Relaxed point defects in MgCoS2 (I-42d)

Each is one defect in a periodic cell, named by the atoms that it adds and removes. Nearby atoms may have rearranged, and its site needn't be the most stable one. Unless it was free, the lattice is the bulk crystal's, which may come from another functional.

One S vacancy (Co16Mg16S31), relaxed in r2SCAN:
63
Lattice="-10.9794 0 0 0 -10.9794 0 16.4692 16.4692 10.8596" pbc="T T T"
Co -8.329 -8.271 0.036
Co -2.723 -8.242 0.016
Mg -5.509 -5.519 0.025
Mg -0.021 -5.489 0.014
Co -8.247 -2.738 0.002
Co -2.723 -2.72 0.007
Mg 0.215 0.142 0.165
S -7.053 -1.316 1.349
S -1.453 -1.321 1.327
S -7.053 -6.918 1.366
S -1.453 -6.914 1.388
S -3.975 -4.117 1.357
S 1.501 -4.117 1.357
S -3.989 1.372 1.357
Mg 0.215 2.603 2.55
Co -2.723 -5.515 2.708
Co 2.733 -5.497 2.713
Mg -5.509 -2.715 2.69
Mg -0.021 -2.746 2.701
Co -2.723 0.008 2.699
Co 2.651 0.036 2.679
Mg -5.505 2.73 2.719
S 1.342 -1.22 4.048
S 4.057 1.245 4.041
S -1.304 1.254 4.002
S 1.366 4.209 4.04
S -1.369 -4.258 4.074
S 4.109 -4.24 4.054
S -4.12 -1.218 4.055
S -4.124 4.244 4.06
Mg -2.752 -2.737 5.414
Mg 2.724 -2.738 5.418
Co -0.011 0.008 5.431
Co 5.463 0.013 5.41
Mg -2.712 2.731 5.381
Mg 2.738 2.752 5.449
Co 0.012 5.465 5.419
Co 5.483 5.495 5.414
S 1.232 1.366 6.801
S 6.732 1.386 6.771
S 4.251 4.131 6.792
S 9.741 4.104 6.783
S 1.242 6.849 6.803
S 6.722 6.868 6.773
S 4.239 9.606 6.782
S 9.729 9.608 6.793
Mg 8.228 5.483 8.126
Co 5.479 8.226 8.143
Co 10.973 2.739 8.16
Co 5.501 2.769 8.155
Mg 2.778 5.504 8.194
Co 10.953 8.221 8.165
Mg 2.738 10.972 8.161
Mg 8.214 10.973 8.157
S 6.856 4.026 9.534
S 12.346 3.991 9.515
S 9.547 6.99 9.533
S 6.832 9.455 9.526
S 12.349 9.453 9.519
S 4.121 12.493 9.5
S 9.599 12.474 9.521
S 4.186 6.981 9.573
Mg 10.964 5.504 10.856
